Relaxed structures from a DFT study of GaMe3 adsorbed on Si(111), with one H on each top Si atom

They can include metastable forms and reference structures, such as a clean host or a free molecule. Learned potentials proposed many of the starting structures, and made any amorphous part.

A slab (C3GaH27Si54), relaxed in r2SCAN+rVV10 with the first 27 atoms held:
85
Lattice="11.531 0 0 -5.7655 9.9862 0 0 0 31" pbc="T T F"
H 1.922 1.11 5
H 5.766 1.11 5
H 9.609 1.11 5
H 0 4.438 5
H 3.844 4.438 5
H 7.687 4.438 5
H -1.922 7.767 5
H 1.922 7.767 5
H 5.766 7.767 5
Si 1.922 1.11 6.496
Si 5.766 1.11 6.496
Si 9.609 1.11 6.496
Si 0 4.438 6.496
Si 3.844 4.438 6.496
Si 7.687 4.438 6.496
Si -1.922 7.767 6.496
Si 1.922 7.767 6.496
Si 5.766 7.767 6.496
Si 0 0 7.28
Si 3.844 0 7.28
Si 7.687 0 7.28
Si -1.922 3.329 7.28
Si 1.922 3.329 7.28
Si 5.766 3.329 7.28
Si -3.844 6.657 7.28
Si 0 6.657 7.28
Si 3.844 6.657 7.28
Si 0 0 9.628
Si 3.846 0 9.628
Si 7.687 0 9.628
Si -1.922 3.329 9.628
Si 1.922 3.328 9.631
Si 5.766 3.33 9.631
Si -3.845 6.66 9.628
Si -0.001 6.655 9.628
Si 3.842 6.657 9.631
Si 0 2.218 10.415
Si 3.846 2.218 10.419
Si 7.688 2.219 10.416
Si -1.925 5.548 10.412
Si 1.921 5.547 10.419
Si 5.766 5.549 10.42
Si -3.841 8.879 10.412
Si 0.002 8.873 10.412
Si 3.843 8.877 10.415
Si -0.002 2.218 12.765
Si 3.848 2.208 12.774
Si 7.688 2.218 12.766
Si -1.929 5.55 12.76
Si 1.909 5.549 12.774
Si 5.773 5.558 12.775
Si -3.839 8.881 12.761
Si 0.002 8.87 12.761
Si 3.844 8.878 12.766
Si 1.92 1.111 13.534
Si 5.775 1.099 13.529
Si 9.61 1.109 13.531
Si -0.015 4.435 13.527
Si 3.843 4.438 13.497
Si 7.688 4.435 13.535
Si -1.921 7.767 13.528
Si 1.924 7.768 13.534
Si 5.771 7.781 13.528
H 1.917 1.107 15.03
H 5.787 1.077 15.021
H 9.61 1.109 15.026
H -0.042 4.435 15.018
H 3.841 4.436 15.003
H 7.693 4.435 15.03
H -1.921 7.766 15.023
H 1.923 7.771 15.03
H 5.785 7.803 15.019
H 4.132 1.927 16.764
H 1.471 5.45 16.762
H 5.853 5.987 16.76
H 5.713 2.719 16.916
H 1.364 3.684 16.909
H 4.376 6.963 16.887
Ga 3.817 4.455 17.172
C 4.691 2.7 17.296
C 1.859 4.578 17.291
C 4.9 6.091 17.282
H 4.736 2.4 18.347
H 1.576 4.685 18.343
H 5.127 6.294 18.334

A slab (C3GaH27Si54), relaxed in r2SCAN+rVV10 with the first 27 atoms held:
85
Lattice="11.531 0 0 -5.7655 9.9862 0 0 0 31" pbc="T T F"
H 1.922 1.11 5
H 5.766 1.11 5
H 9.609 1.11 5
H 0 4.438 5
H 3.844 4.438 5
H 7.687 4.438 5
H -1.922 7.767 5
H 1.922 7.767 5
H 5.766 7.767 5
Si 1.922 1.11 6.496
Si 5.766 1.11 6.496
Si 9.609 1.11 6.496
Si 0 4.438 6.496
Si 3.844 4.438 6.496
Si 7.687 4.438 6.496
Si -1.922 7.767 6.496
Si 1.922 7.767 6.496
Si 5.766 7.767 6.496
Si 0 0 7.28
Si 3.844 0 7.28
Si 7.687 0 7.28
Si -1.922 3.329 7.28
Si 1.922 3.329 7.28
Si 5.766 3.329 7.28
Si -3.844 6.657 7.28
Si 0 6.657 7.28
Si 3.844 6.657 7.28
Si 0 0 9.628
Si 3.846 -0.001 9.628
Si 7.687 -0.001 9.628
Si -1.922 3.329 9.628
Si 1.923 3.328 9.631
Si 5.766 3.329 9.631
Si -3.844 6.659 9.628
Si -0.001 6.655 9.628
Si 3.844 6.657 9.631
Si 0 2.218 10.414
Si 3.845 2.217 10.419
Si 7.689 2.218 10.414
Si -1.924 5.548 10.414
Si 1.921 5.547 10.42
Si 5.767 5.548 10.42
Si -3.841 8.878 10.414
Si 0.002 8.873 10.414
Si 3.844 8.877 10.414
Si -0.001 2.218 12.764
Si 3.848 2.206 12.774
Si 7.69 2.216 12.764
Si -1.926 5.549 12.763
Si 1.911 5.55 12.775
Si 5.775 5.555 12.776
Si -3.839 8.878 12.764
Si 0.001 8.87 12.763
Si 3.845 8.877 12.764
Si 1.919 1.109 13.533
Si 5.776 1.099 13.529
Si 9.611 1.108 13.529
Si -0.011 4.433 13.53
Si 3.845 4.437 13.496
Si 7.691 4.432 13.534
Si -1.921 7.765 13.531
Si 1.926 7.769 13.533
Si 5.769 7.777 13.53
H 1.911 1.106 15.029
H 5.789 1.082 15.021
H 9.611 1.108 15.024
H -0.032 4.431 15.022
H 3.842 4.436 15.002
H 7.698 4.426 15.029
H -1.92 7.765 15.026
H 1.928 7.778 15.028
H 5.777 7.798 15.023
H 3.891 1.91 16.637
H 1.66 5.67 16.635
H 6.017 5.726 16.606
H 5.523 2.452 17.075
H 1.313 3.983 17.057
H 4.747 6.867 17.084
Ga 3.859 4.434 17.167
C 4.461 2.567 17.296
C 1.941 4.843 17.29
C 5.178 5.886 17.286
H 4.293 2.216 18.319
H 1.711 5.156 18.313
H 5.59 5.904 18.3

A slab (C3GaH27Si54), relaxed in r2SCAN+rVV10 with the first 27 atoms held:
85
Lattice="11.531 0 0 -5.7655 9.9862 0 0 0 31" pbc="T T F"
H 1.922 1.11 5
H 5.766 1.11 5
H 9.609 1.11 5
H 0 4.438 5
H 3.844 4.438 5
H 7.687 4.438 5
H -1.922 7.767 5
H 1.922 7.767 5
H 5.766 7.767 5
Si 1.922 1.11 6.496
Si 5.766 1.11 6.496
Si 9.609 1.11 6.496
Si 0 4.438 6.496
Si 3.844 4.438 6.496
Si 7.687 4.438 6.496
Si -1.922 7.767 6.496
Si 1.922 7.767 6.496
Si 5.766 7.767 6.496
Si 0 0 7.28
Si 3.844 0 7.28
Si 7.687 0 7.28
Si -1.922 3.329 7.28
Si 1.922 3.329 7.28
Si 5.766 3.329 7.28
Si -3.844 6.657 7.28
Si 0 6.657 7.28
Si 3.844 6.657 7.28
Si 3.844 0.001 9.627
Si 7.689 0.001 9.629
Si 11.53 0 9.629
Si 1.921 3.328 9.631
Si 5.767 3.329 9.631
Si 9.609 3.327 9.63
Si -3.843 6.657 9.627
Si 0 6.656 9.627
Si 3.844 6.658 9.631
Si 0 2.218 10.418
Si 3.845 2.22 10.419
Si 7.688 2.218 10.422
Si -1.922 5.547 10.412
Si 1.922 5.547 10.417
Si 5.768 5.548 10.416
Si -3.842 8.877 10.409
Si 0 8.875 10.407
Si 3.844 8.876 10.42
Si -0.001 2.217 12.771
Si 3.846 2.211 12.775
Si 7.688 2.218 12.776
Si -1.921 5.547 12.761
Si 1.913 5.551 12.77
Si 5.777 5.555 12.768
Si -3.84 8.877 12.757
Si -0.002 8.872 12.753
Si 3.845 8.877 12.773
Si 1.92 1.104 13.531
Si 5.769 1.097 13.529
Si 9.61 1.108 13.539
Si -0.004 4.435 13.532
Si 3.848 4.443 13.498
Si 7.694 4.439 13.535
Si -1.921 7.765 13.524
Si 1.917 7.771 13.529
Si 5.773 7.773 13.53
H 1.919 1.084 15.025
H 5.765 1.064 15.023
H 9.613 1.108 15.034
H -0.017 4.44 15.026
H 3.843 4.451 15.002
H 7.704 4.454 15.029
H -1.919 7.769 15.019
H 1.892 7.778 15.023
H 5.794 7.78 15.022
H 5.878 3.03 16.305
H 3.654 7.001 16.464
H 2.19 2.819 16.769
H 1.468 4.42 17.019
Ga 4.039 4.568 17.21
C 5.649 3.441 17.292
C 2.259 3.743 17.345
C 4.187 6.527 17.291
H 5.221 6.872 17.278
H 6.523 4.004 17.624
H 5.501 2.592 17.963
H 3.717 6.884 18.212
H 2.064 3.486 18.391

A slab (C3GaH27Si54), relaxed in r2SCAN+rVV10 with the first 27 atoms held:
85
Lattice="11.531 0 0 -5.7655 9.9862 0 0 0 31" pbc="T T F"
H 1.922 1.11 5
H 5.766 1.11 5
H 9.609 1.11 5
H 0 4.438 5
H 3.844 4.438 5
H 7.687 4.438 5
H -1.922 7.767 5
H 1.922 7.767 5
H 5.766 7.767 5
Si 1.922 1.11 6.496
Si 5.766 1.11 6.496
Si 9.609 1.11 6.496
Si 0 4.438 6.496
Si 3.844 4.438 6.496
Si 7.687 4.438 6.496
Si -1.922 7.767 6.496
Si 1.922 7.767 6.496
Si 5.766 7.767 6.496
Si 0 0 7.28
Si 3.844 0 7.28
Si 7.687 0 7.28
Si -1.922 3.329 7.28
Si 1.922 3.329 7.28
Si 5.766 3.329 7.28
Si -3.844 6.657 7.28
Si 0 6.657 7.28
Si 3.844 6.657 7.28
Si 0 -0.001 9.631
Si 3.843 -0.001 9.629
Si 7.688 -0.001 9.629
Si -1.921 3.328 9.629
Si 1.922 3.328 9.629
Si 5.766 3.328 9.628
Si -3.844 6.657 9.629
Si 0 6.657 9.629
Si 3.844 6.657 9.629
Si 0.001 2.219 10.419
Si 3.845 2.219 10.415
Si 7.687 2.219 10.415
Si -1.922 5.547 10.414
Si 1.923 5.547 10.414
Si 5.766 5.546 10.415
Si -3.843 8.876 10.419
Si 0 8.876 10.414
Si 3.844 8.875 10.418
Si 0 2.22 12.772
Si 3.847 2.22 12.766
Si 7.685 2.219 12.765
Si -1.921 5.546 12.764
Si 1.922 5.546 12.764
Si 5.767 5.544 12.766
Si -3.84 8.875 12.772
Si 0.001 8.876 12.763
Si 3.842 8.873 12.771
Si 1.925 1.11 13.527
Si 5.766 1.107 13.53
Si 9.607 1.109 13.525
Si 0.001 4.441 13.53
Si 3.844 4.438 13.53
Si 7.69 4.437 13.53
Si -1.916 7.763 13.53
Si 1.918 7.763 13.529
Si 5.767 7.762 13.525
H 1.933 1.116 15.022
H 5.767 1.106 15.026
H 9.598 1.112 15.02
H 3.843 4.438 15.026
H 7.691 4.437 15.026
H 0.001 4.454 15.025
H -1.904 7.756 15.025
H 1.906 7.755 15.024
H 5.769 7.754 15.02
H 0.099 2.35 16.418
H -3.768 8.694 16.408
H 3.611 8.912 16.417
C 4.194 8.762 17.33
Ga 5.75 9.958 17.328
C -0.275 1.918 17.351
H 4.464 7.708 17.391
C -3.966 9.211 17.351
H 10.211 2.208 17.462
H -3.194 9.969 17.488
H -3.871 8.463 18.143
H 0.305 2.371 18.159
H 3.531 9.005 18.165
